Relaxed structures from a DFT study of C on Ga's site at the coherent twin boundary on (111) in GaSb (F-43m)

They can include metastable forms and reference structures, such as a clean host or a free molecule. Learned potentials proposed many of the starting structures, and made any amorphous part.

A guest at one site (CGa119Sb120, charge +1), relaxed in r2SCAN:
240
Lattice="13.009 -7.5107 0 0 15.0215 0 0 0 35.4334" pbc="T T T"
Ga 10.868 -3.771 0.033
Ga 6.475 3.739 0.033
Ga 2.167 11.299 0.033
Sb 6.516 -3.761 2.649
Sb 4.345 -0.005 2.628
Sb 8.684 -0.007 2.649
Sb 10.827 3.749 2.649
Sb 2.167 3.767 2.628
Sb -0.001 7.526 2.649
Sb 4.335 7.526 2.649
Sb 8.659 7.504 2.649
Sb 12.998 7.506 2.628
Sb 10.886 -3.781 2.713
Sb 6.458 3.73 2.713
Sb 2.167 11.32 2.713
Ga 8.686 -5.015 3.539
Ga 6.514 -1.257 3.515
Ga 10.855 -1.258 3.539
Ga 8.659 2.495 3.539
Ga 2.168 6.271 3.515
Ga 6.489 6.253 3.539
Ga 10.83 6.254 3.516
Ga -0.001 10.032 3.539
Ga 4.337 10.032 3.539
Ga 2.168 -1.161 3.577
Ga 0.077 2.46 3.577
Ga 4.258 2.46 3.578
Sb 8.74 -5.031 6.189
Sb 6.533 -1.268 6.166
Sb 10.895 -1.296 6.189
Sb 8.604 2.48 6.189
Sb 6.449 6.213 6.189
Sb 10.811 6.243 6.166
Sb 2.167 6.294 6.166
Sb 0.012 10.086 6.189
Sb 4.324 10.085 6.189
Sb 2.168 -0.934 6.287
Sb 0.274 2.346 6.287
Sb 4.061 2.345 6.287
Ga 10.932 -6.306 7.094
Ga 8.702 -2.519 7.076
Ga 4.333 -2.401 7.094
Ga 6.414 1.205 7.094
C 2.17 1.253 7.051
Ga 10.841 1.254 7.074
Ga 0.087 4.954 7.094
Ga 4.249 4.954 7.094
Ga 8.643 4.991 7.077
Ga 2.169 8.798 7.076
Ga 6.505 8.763 7.074
Ga 0.005 12.622 7.094
Sb 2.168 1.252 9.395
Sb 4.353 -2.508 9.748
Sb 8.673 -2.503 9.743
Sb 6.517 1.24 9.749
Sb 10.841 1.252 9.74
Sb 0.004 5.024 9.749
Sb 4.332 5.024 9.749
Sb 8.673 5.007 9.743
Sb 12.993 5.003 9.749
Sb 2.169 8.763 9.743
Sb 6.505 8.763 9.74
Sb 10.829 8.751 9.749
Ga 2.168 -1.232 10.522
Ga 0.017 2.493 10.522
Ga 4.318 2.493 10.522
Ga 8.664 -5.003 10.633
Ga 6.51 -1.255 10.649
Ga 10.832 -1.246 10.633
Ga 8.681 2.508 10.633
Ga 2.168 6.266 10.649
Ga 6.512 6.264 10.633
Ga 10.834 6.255 10.649
Ga -0.001 10.005 10.633
Ga 4.337 10.004 10.633
Sb 2.17 -1.21 13.201
Sb 0.038 2.483 13.201
Sb 4.302 2.483 13.201
Sb 6.51 -1.254 13.29
Sb 10.848 -1.251 13.277
Sb 8.672 2.499 13.277
Sb 2.17 6.263 13.29
Sb 6.501 6.26 13.277
Sb 10.839 6.257 13.291
Sb -0.001 10.019 13.277
Sb 4.341 10.019 13.277
Sb 8.677 10.01 13.277
Ga 10.868 -3.771 14.117
Ga 0.006 0.003 14.144
Ga 4.333 0.003 14.144
Ga 2.169 3.749 14.144
Ga 6.479 3.74 14.117
Ga 2.169 11.296 14.117
Ga 6.51 -3.758 14.168
Ga 8.678 -0.003 14.168
Ga 10.837 3.753 14.168
Ga 0.001 7.516 14.168
Ga 4.337 7.516 14.168
Ga 8.67 7.508 14.168
Sb 6.508 -3.757 16.818
Sb 10.858 -3.765 16.782
Sb 0.007 0.002 16.8
Sb 4.333 0.003 16.8
Sb 8.677 -0.001 16.818
Sb 2.17 3.749 16.8
Sb 6.491 3.746 16.782
Sb 10.841 3.753 16.818
Sb 0.002 7.513 16.818
Sb 4.339 7.513 16.817
Sb 8.672 7.51 16.818
Sb 2.17 11.283 16.782
Ga 10.846 -6.26 17.691
Ga 4.336 -2.5 17.691
Ga 8.687 -2.512 17.684
Ga 2.169 1.251 17.698
Ga 6.502 1.251 17.691
Ga 10.842 1.251 17.705
Ga 0.004 5.003 17.691
Ga 4.335 5.003 17.691
Ga 8.661 4.999 17.684
Ga 2.17 8.777 17.684
Ga 6.506 8.762 17.705
Ga 0.003 12.521 17.691
Sb 10.844 -6.259 20.347
Sb 4.336 -2.503 20.347
Sb 8.681 -2.508 20.343
Sb 6.504 1.252 20.347
Sb 0.002 5.004 20.347
Sb 4.337 5.004 20.347
Sb 8.667 5.002 20.343
Sb 2.17 8.77 20.343
Sb 0.003 12.519 20.347
Sb 2.17 1.251 20.352
Sb 10.842 1.251 20.357
Sb 6.506 8.762 20.357
Ga 8.676 -5.009 21.236
Ga 2.169 -1.252 21.239
Ga 6.509 -1.255 21.227
Ga 10.844 -1.255 21.237
Ga 0.002 2.502 21.239
Ga 4.336 2.502 21.239
Ga 8.671 2.502 21.236
Ga 2.169 6.262 21.227
Ga 6.503 6.256 21.236
Ga 10.838 6.256 21.227
Ga 0.001 10.016 21.237
Ga 4.337 10.016 21.236
Sb 8.674 -5.008 23.891
Sb 2.169 -1.252 23.894
Sb 6.507 -1.254 23.885
Sb 10.842 -1.253 23.891
Sb 0.001 2.502 23.894
Sb 4.337 2.502 23.894
Sb 8.673 2.502 23.891
Sb 2.169 6.26 23.885
Sb 6.505 6.257 23.891
Sb 10.84 6.257 23.885
Sb 0.001 10.014 23.891
Sb 4.337 10.014 23.891
Ga 6.505 -3.756 24.78
Ga 10.841 -3.757 24.781
Ga 4.339 -0.003 24.781
Ga 8.672 -0.002 24.78
Ga 2.168 3.757 24.781
Ga 6.504 3.754 24.781
Ga 10.84 3.755 24.78
Ga 0.001 7.509 24.78
Ga 4.335 7.509 24.78
Ga 8.673 7.509 24.779
Ga 13.006 7.508 24.782
Ga 2.168 11.265 24.781
Sb 6.504 -3.755 27.456
Sb 10.841 -3.755 27.455
Sb 4.339 -0.002 27.459
Sb 8.672 -0.001 27.456
Sb 2.168 3.759 27.459
Sb 6.505 3.755 27.455
Sb 10.841 3.756 27.456
Sb 0.001 7.51 27.456
Sb 4.336 7.51 27.456
Sb 8.673 7.51 27.456
Sb 13.006 7.509 27.459
Sb 2.168 11.265 27.455
Ga 8.673 -5.006 28.342
Ga 2.169 -1.253 28.342
Ga 10.841 -1.252 28.342
Ga 0 2.504 28.342
Ga 4.338 2.504 28.342
Ga 8.673 2.504 28.342
Ga 6.506 6.259 28.342
Ga 0.001 10.014 28.342
Ga 4.337 10.014 28.342
Ga 6.509 -1.254 28.352
Ga 2.169 6.263 28.352
Ga 10.838 6.257 28.352
Sb 8.671 -5.008 30.998
Sb 13.006 -5.007 30.998
Sb 6.51 -1.256 31.012
Sb 10.839 -1.252 30.998
Sb 4.336 2.504 30.998
Sb 8.671 2.503 30.998
Sb 13.008 2.503 30.998
Sb 2.167 6.266 31.013
Sb 6.503 6.259 30.998
Sb 10.833 6.255 31.013
Sb 4.335 10.014 30.998
Sb 2.167 13.768 30.998
Ga 10.838 -6.258 31.882
Ga 8.682 -2.51 31.897
Ga 13.006 -2.503 31.883
Ga 2.167 1.252 31.873
Ga 6.505 1.253 31.882
Ga 10.84 1.252 31.879
Ga 4.338 5.008 31.882
Ga 8.661 5.001 31.898
Ga 2.167 8.775 31.897
Ga 6.504 8.763 31.879
Ga -0.001 12.516 31.882
Ga 4.335 12.516 31.882
Sb 13.007 -2.498 34.544
Sb 6.508 1.25 34.543
Sb 2.167 1.252 34.53
Sb 10.839 1.252 34.537
Sb 4.336 5.013 34.543
Sb 13.003 5.004 34.543
Sb 6.503 8.763 34.537
Sb 10.834 8.761 34.543
Sb 4.339 12.515 34.543
Sb 8.693 -2.516 34.564
Sb 8.649 4.994 34.565
Sb 2.167 8.788 34.564
Ga 6.512 -3.758 35.424
Ga 4.337 0 35.402
Ga 8.679 -0.006 35.425
Ga 2.167 3.758 35.402
Ga 10.831 3.753 35.425
Ga 0.001 7.52 35.425
Ga 4.334 7.52 35.424
Ga 8.665 7.505 35.425
Ga 13.007 7.511 35.402

A guest at one site (CGa119Sb120, charge +1), relaxed in r2SCAN:
240
Lattice="13.009 -7.5107 0 0 15.0215 0 0 0 35.4334" pbc="T T T"
Ga 10.846 -3.76 0.001
Ga 6.506 -3.75 0.001
Ga 10.836 3.751 0.001
Ga 0.006 7.508 0.001
Ga 8.667 7.508 0.001
Ga 2.167 11.272 0.001
Sb 4.337 -0.013 2.63
Sb 2.159 3.76 2.63
Sb 6.515 3.76 2.63
Sb 10.85 -3.764 2.666
Sb 6.507 -3.745 2.665
Sb 8.674 -0.001 2.651
Sb 10.832 3.747 2.666
Sb 0.011 7.506 2.666
Sb 4.337 7.51 2.651
Sb 8.662 7.505 2.666
Sb 2.167 11.276 2.666
Sb 0 15.02 2.651
Ga 4.337 2.503 3.443
Ga 8.674 -5.008 3.542
Ga 10.844 -1.254 3.53
Ga 10.84 6.257 3.53
Ga 0.001 10.013 3.542
Ga 4.338 10.016 3.53
Ga 2.169 -1.235 3.552
Ga 6.506 -1.235 3.551
Ga 0.016 2.494 3.552
Ga 8.658 2.494 3.552
Ga 2.185 6.249 3.552
Ga 6.49 6.249 3.552
Sb 4.338 2.503 6.093
Sb 8.674 -5.008 6.201
Sb 10.838 -1.25 6.185
Sb 2.178 -1.226 6.221
Sb 6.498 -1.226 6.221
Sb 0.028 2.496 6.222
Sb 8.647 2.496 6.222
Sb 2.188 6.238 6.221
Sb 6.487 6.238 6.222
Sb 10.847 6.261 6.184
Sb 0.001 10.014 6.201
Sb 4.338 10.008 6.184
Ga 10.854 -6.259 7.076
Ga 8.669 -2.495 7.076
Ga 13.005 -2.5 7.07
Ga 2.241 1.292 7.119
Ga 6.436 1.292 7.12
Ga 10.832 1.252 7.076
Ga 4.338 4.925 7.119
Ga 8.681 5.01 7.07
Ga 2.176 8.753 7.076
Ga 6.501 8.752 7.076
Ga 0.008 12.527 7.076
Ga 4.339 12.51 7.07
Sb 10.911 -6.24 9.745
Sb 8.623 -2.456 9.745
Sb 12.981 -2.486 9.741
Sb 10.772 1.271 9.745
Sb 8.704 5.024 9.74
Sb 2.186 8.694 9.745
Sb 6.488 8.691 9.745
Sb 4.338 12.483 9.74
Sb 0.053 12.567 9.745
Sb 2.446 1.411 9.849
Sb 6.228 1.412 9.85
Sb 4.337 4.686 9.849
Ga 10.811 -1.236 10.643
C 4.335 2.502 10.627
Ga 10.871 6.275 10.643
Ga -0.001 10.013 10.625
Ga 4.336 9.979 10.643
Ga 8.672 10.012 10.625
Ga 2.249 -1.198 10.654
Ga 6.425 -1.197 10.654
Ga 0.089 2.545 10.654
Ga 8.584 2.545 10.654
Ga 2.177 6.161 10.654
Ga 6.497 6.159 10.654
Sb 4.338 2.504 12.94
Sb 8.675 -5.007 13.273
Sb 12.999 -5.007 13.289
Sb 6.513 -1.261 13.288
Sb 10.837 -1.248 13.287
Sb 8.687 2.503 13.288
Sb 2.165 6.27 13.288
Sb 6.511 6.27 13.288
Sb 10.848 6.263 13.287
Sb 0.002 10.015 13.273
Sb 4.338 10.008 13.286
Sb 2.163 13.761 13.289
Ga 4.338 0.023 14.063
Ga 2.19 3.744 14.063
Ga 6.487 3.744 14.062
Ga 10.831 -3.749 14.169
Ga 0.002 0.001 14.175
Ga 8.673 0 14.175
Ga 12.999 0.007 14.169
Ga 10.854 3.761 14.169
Ga 4.337 7.51 14.175
Ga 8.685 7.518 14.169
Ga 2.169 11.253 14.169
Ga 6.506 11.253 14.169
Sb 4.337 0.045 16.744
Sb 2.206 3.735 16.744
Sb 6.467 3.734 16.743
Sb 6.508 -3.752 16.816
Sb 10.842 -3.758 16.816
Sb 0.001 0.002 16.822
Sb 8.672 0.001 16.822
Sb 10.841 3.752 16.816
Sb 0.004 7.513 16.816
Sb 4.337 7.51 16.822
Sb 8.669 7.513 16.816
Sb 2.166 11.269 16.816
Ga 4.336 -2.473 17.655
Ga 8.675 -2.503 17.705
Ga 10.842 1.249 17.705
Ga 2.173 1.256 17.688
Ga 6.499 1.256 17.688
Ga 0.026 4.993 17.655
Ga 4.336 5.001 17.688
Ga 8.647 4.992 17.654
Ga 13.006 5.008 17.705
Ga 2.17 8.765 17.705
Ga 6.502 8.765 17.705
Ga 10.839 8.76 17.705
Sb 4.335 -2.485 20.32
Sb 2.172 1.256 20.343
Sb 6.499 1.256 20.343
Sb 0.014 4.999 20.32
Sb 4.336 5.003 20.343
Sb 8.657 4.999 20.32
Sb 10.839 -6.259 20.355
Sb 8.673 -2.503 20.355
Sb 10.841 1.252 20.355
Sb 13.007 5.008 20.355
Sb 2.168 8.765 20.355
Sb 6.503 8.765 20.355
Ga 8.671 -5.007 21.24
Ga 10.852 -1.258 21.222
Ga 2.169 -1.248 21.231
Ga 6.501 -1.248 21.23
Ga 0.002 2.504 21.231
Ga 4.335 2.504 21.24
Ga 8.668 2.504 21.23
Ga 2.169 6.256 21.231
Ga 6.502 6.256 21.23
Ga 10.827 6.252 21.222
Ga -0.001 10.015 21.24
Ga 4.335 10.029 21.222
Sb 8.671 -5.006 23.892
Sb 2.169 -1.25 23.885
Sb 6.501 -1.25 23.885
Sb 10.846 -1.255 23.879
Sb 0 2.505 23.885
Sb 4.335 2.504 23.892
Sb 8.67 2.505 23.885
Sb 13.008 2.504 23.892
Sb 2.167 6.258 23.885
Sb 6.503 6.258 23.885
Sb 10.833 6.256 23.879
Sb 4.335 10.022 23.879
Ga 6.502 -3.754 24.778
Ga 10.84 -3.756 24.778
Ga 4.334 0 24.781
Ga 8.674 -0.001 24.768
Ga 2.166 3.756 24.781
Ga 6.502 3.756 24.781
Ga 10.837 3.755 24.778
Ga -0.001 7.51 24.778
Ga 4.334 7.514 24.768
Ga 8.67 7.51 24.778
Ga 13.004 7.509 24.768
Ga 2.166 11.268 24.778
Sb 13.007 -7.511 27.445
Sb 8.672 0 27.445
Sb 4.335 7.512 27.445
Sb 6.503 -3.755 27.452
Sb 10.84 -3.754 27.452
Sb 4.335 -0.001 27.455
Sb 13.008 0 27.452
Sb 2.166 3.756 27.455
Sb 6.505 3.757 27.455
Sb 10.84 3.756 27.452
Sb 8.672 7.511 27.452
Sb 2.168 11.266 27.452
Ga 8.672 -5.006 28.341
Ga 13.007 -5.008 28.341
Ga 2.165 -1.251 28.341
Ga 6.507 -1.251 28.341
Ga 10.839 -1.25 28.34
Ga 4.336 2.504 28.341
Ga 8.674 2.503 28.341
Ga 2.169 6.262 28.341
Ga 6.503 6.262 28.341
Ga 10.842 6.261 28.34
Ga 0 10.015 28.341
Ga 4.336 10.013 28.34
Sb 8.671 -5.008 30.997
Sb 13.005 -5.009 30.996
Sb 6.505 -1.254 30.996
Sb 10.837 -1.251 30.995
Sb 4.335 2.503 30.995
Sb 8.674 2.502 30.996
Sb 2.167 6.261 30.997
Sb 6.503 6.261 30.997
Sb 10.842 6.26 30.995
Sb -0.001 10.014 30.997
Sb 4.335 10.011 30.995
Sb 2.165 13.768 30.996
Ga 8.673 -2.505 31.885
Ga 13.006 -2.502 31.875
Ga 2.167 1.251 31.877
Ga 6.505 1.251 31.877
Ga 10.842 1.251 31.885
Ga 4.336 5.008 31.877
Ga 8.675 5.008 31.875
Ga 13.007 5.005 31.885
Ga 2.167 8.764 31.885
Ga 6.504 8.764 31.885
Ga 10.838 8.762 31.885
Ga 4.336 12.515 31.875
Sb 8.676 -2.507 34.547
Sb 13.004 -2.502 34.534
Sb 10.844 1.249 34.547
Sb 2.167 1.25 34.535
Sb 6.505 1.25 34.535
Sb 4.336 5.007 34.535
Sb 8.677 5.009 34.534
Sb 13.005 5.004 34.547
Sb 2.168 8.766 34.547
Sb 6.504 8.766 34.547
Sb 10.837 8.759 34.547
Sb 4.336 12.511 34.534
Ga 0.001 0 35.423
Ga 4.336 -0.007 35.407
Ga 8.672 0 35.424
Ga 2.163 3.758 35.407
Ga 6.51 3.758 35.406
Ga 4.337 7.51 35.423

A guest at one site (CGa119Sb120, charge +1), relaxed in r2SCAN:
240
Lattice="13.009 -7.5107 0 0 15.0215 0 0 0 35.4334" pbc="T T T"
Ga 10.854 -3.764 -0.003
Ga 6.507 -3.74 -0.003
Ga 4.337 0.092 0.041
Ga 2.249 3.71 0.041
Ga 6.426 3.71 0.042
Ga 10.83 3.746 -0.002
Ga 0.015 7.505 -0.003
Ga 8.659 7.505 -0.002
Ga 2.168 11.282 -0.003
Sb 10.905 -3.779 2.648
Sb 6.494 -3.69 2.648
Sb 8.697 -0.014 2.635
Sb 10.778 3.732 2.648
Sb 0.052 7.469 2.648
Sb 4.336 7.539 2.635
Sb 8.622 7.468 2.648
Sb 12.985 7.497 2.635
Sb 2.18 11.333 2.648
Sb 4.337 0.316 2.754
Sb 2.442 3.598 2.755
Sb 6.232 3.598 2.755
Ga 8.674 -5.007 3.534
Ga 10.87 -1.267 3.529
C 4.339 2.505 3.532
Ga 10.814 6.243 3.53
Ga 0.002 10.016 3.534
Ga 4.338 10.047 3.529
Ga 2.179 -1.155 3.551
Ga 6.496 -1.156 3.551
Ga 0.089 2.464 3.551
Ga 8.587 2.464 3.551
Ga 2.247 6.204 3.551
Ga 6.427 6.204 3.551
Sb 4.336 2.504 5.849
Sb 8.673 -5.007 6.183
Sb 12.995 -5.007 6.185
Sb 6.512 -1.264 6.185
Sb 10.846 -1.255 6.176
Sb 8.687 2.504 6.185
Sb 2.161 6.271 6.185
Sb 6.512 6.271 6.185
Sb 10.837 6.256 6.176
Sb 0 10.014 6.183
Sb 4.337 10.02 6.176
Sb 2.162 13.757 6.185
Ga 2.185 1.261 6.966
Ga 6.488 1.262 6.966
Ga 4.337 4.988 6.966
Ga 4.338 -2.505 7.072
Ga 8.688 -2.507 7.076
Ga 10.852 1.242 7.076
Ga 0 5.008 7.072
Ga 8.675 5.008 7.073
Ga 12.996 5.003 7.076
Ga 2.173 8.777 7.076
Ga 6.501 8.777 7.076
Ga 10.831 8.753 7.076
Sb 10.843 -6.259 9.74
Sb 8.671 -2.502 9.74
Sb 13.006 -2.502 9.735
Sb 2.203 1.271 9.665
Sb 6.47 1.271 9.665
Sb 10.838 1.252 9.74
Sb 4.336 4.967 9.666
Sb 8.676 5.009 9.735
Sb 2.169 8.76 9.74
Sb 6.503 8.76 9.74
Sb 0.001 12.52 9.74
Sb 4.336 12.514 9.735
Ga 8.672 -5.008 10.63
Ga 10.838 -1.251 10.63
Ga 2.173 -1.232 10.595
Ga 6.499 -1.232 10.595
Ga 0.02 2.497 10.595
Ga 4.336 2.503 10.632
Ga 8.651 2.497 10.595
Ga 2.183 6.244 10.595
Ga 6.489 6.244 10.595
Ga 10.842 6.259 10.629
Ga -0.001 10.014 10.63
Ga 4.336 10.011 10.63
Sb 8.673 -5.007 13.277
Sb 10.843 -1.253 13.276
Sb 2.168 -1.24 13.253
Sb 6.505 -1.24 13.253
Sb 0.011 2.497 13.253
Sb 4.337 2.504 13.278
Sb 8.663 2.497 13.253
Sb 2.179 6.253 13.253
Sb 6.495 6.253 13.253
Sb 10.84 6.258 13.276
Sb 0.001 10.014 13.277
Sb 4.337 10.016 13.276
Ga 10.85 -3.761 14.149
Ga 6.504 -3.745 14.149
Ga 10.832 3.75 14.149
Ga 0.009 7.505 14.149
Ga 8.664 7.505 14.149
Ga 2.168 11.276 14.149
Ga 0.001 0 14.156
Ga 4.336 -0.002 14.155
Ga 8.672 0 14.156
Ga 2.166 3.756 14.155
Ga 6.506 3.756 14.155
Ga 4.336 7.509 14.156
Sb 6.504 -3.75 16.806
Sb 10.846 -3.758 16.806
Sb 0 0 16.81
Sb 4.336 0 16.81
Sb 8.672 0 16.81
Sb 2.168 3.755 16.81
Sb 6.505 3.755 16.81
Sb 10.836 3.753 16.806
Sb 0.004 7.508 16.806
Sb 4.337 7.51 16.81
Sb 8.669 7.508 16.806
Sb 2.169 11.271 16.806
Ga 4.336 -2.503 17.699
Ga 8.675 -2.505 17.692
Ga 10.843 1.25 17.692
Ga 2.168 1.251 17.697
Ga 6.504 1.252 17.697
Ga 0.001 5.006 17.699
Ga 4.336 5.006 17.696
Ga 8.671 5.006 17.699
Ga 13.006 5.006 17.692
Ga 2.168 8.765 17.692
Ga 6.504 8.765 17.692
Ga 10.838 8.76 17.692
Sb 4.336 -2.503 20.356
Sb 8.674 -2.505 20.35
Sb 2.168 1.252 20.353
Sb 6.504 1.252 20.353
Sb 10.842 1.251 20.35
Sb 0.001 5.006 20.356
Sb 4.336 5.007 20.353
Sb 8.672 5.007 20.356
Sb 13.007 5.006 20.35
Sb 2.168 8.764 20.35
Sb 6.504 8.764 20.35
Sb 10.839 8.762 20.35
Ga 8.672 -5.008 21.237
Ga 13.007 -5.01 21.238
Ga 6.506 -1.252 21.238
Ga 10.84 -1.252 21.237
Ga 4.336 2.503 21.239
Ga 8.673 2.501 21.238
Ga 2.169 6.261 21.238
Ga 6.502 6.261 21.238
Ga 10.841 6.259 21.237
Ga -0.001 10.014 21.237
Ga 4.336 10.013 21.237
Ga 2.165 13.769 21.238
Sb 8.672 -5.007 23.894
Sb 2.165 -1.251 23.896
Sb 6.507 -1.251 23.896
Sb 10.84 -1.252 23.894
Sb -0.001 2.501 23.896
Sb 4.336 2.503 23.895
Sb 8.673 2.501 23.896
Sb 2.17 6.261 23.896
Sb 6.502 6.261 23.896
Sb 10.841 6.259 23.894
Sb 0 10.014 23.894
Sb 4.336 10.014 23.894
Ga 10.84 -3.755 24.782
Ga 4.335 -0.002 24.78
Ga 8.675 -0.002 24.792
Ga 13.008 -0.001 24.782
Ga 2.166 3.756 24.78
Ga 6.505 3.756 24.78
Ga 10.84 3.756 24.782
Ga 4.335 7.514 24.792
Ga 8.672 7.51 24.782
Ga 13.005 7.508 24.792
Ga 2.168 11.266 24.782
Ga 6.503 11.266 24.782
Sb 6.505 -3.755 27.458
Sb 10.841 -3.755 27.458
Sb 4.337 -0.001 27.457
Sb 8.68 -0.004 27.473
Sb 2.167 3.756 27.457
Sb 6.506 3.757 27.457
Sb 10.841 3.756 27.458
Sb 0 7.511 27.458
Sb 4.337 7.519 27.473
Sb 8.673 7.511 27.458
Sb 13.002 7.507 27.473
Sb 2.169 11.266 27.458
Ga 8.674 -5.006 28.344
Ga 2.17 -1.253 28.347
Ga 6.505 -1.253 28.347
Ga -0.001 2.506 28.347
Ga 4.337 2.504 28.336
Ga 8.675 2.506 28.347
Ga 2.167 6.26 28.347
Ga 6.507 6.26 28.347
Ga 0.001 10.015 28.344
Ga 10.853 -1.258 28.362
Ga 10.831 6.253 28.362
Ga 4.337 10.028 28.362
Sb 8.673 -5.007 30.999
Sb 13.004 -5.009 31.004
Sb 6.508 -1.255 31.005
Sb 10.864 -1.265 31.026
Sb 4.336 2.504 30.991
Sb 8.677 2.502 31.004
Sb 10.818 6.246 31.026
Sb 2.167 6.264 31.005
Sb 6.505 6.264 31.004
Sb 0 10.014 30.999
Sb 4.336 10.041 31.026
Sb 2.164 13.766 31.004
Ga 4.337 -2.47 31.928
Ga 8.682 -2.505 31.884
Ga 10.847 1.246 31.884
Ga 2.167 1.251 31.863
Ga 6.506 1.251 31.863
Ga 0.029 4.991 31.928
Ga 4.337 5.009 31.863
Ga 8.644 4.991 31.928
Ga 13.001 5.005 31.884
Ga 2.171 8.771 31.884
Ga 6.502 8.771 31.884
Ga 10.835 8.756 31.885
Sb 8.685 -2.508 34.542
Sb 2.159 1.246 34.523
Sb 6.515 1.247 34.523
Sb 10.851 1.244 34.542
Sb 4.337 5.018 34.523
Sb 12.998 5.002 34.542
Sb 2.17 8.775 34.542
Sb 6.503 8.776 34.542
Sb 10.831 8.755 34.542
Sb 4.337 -2.449 34.608
Sb 0.047 4.98 34.608
Sb 8.627 4.981 34.609
Ga 8.682 -0.004 35.415
Ga 4.337 7.521 35.415
Ga 13.001 7.506 35.415
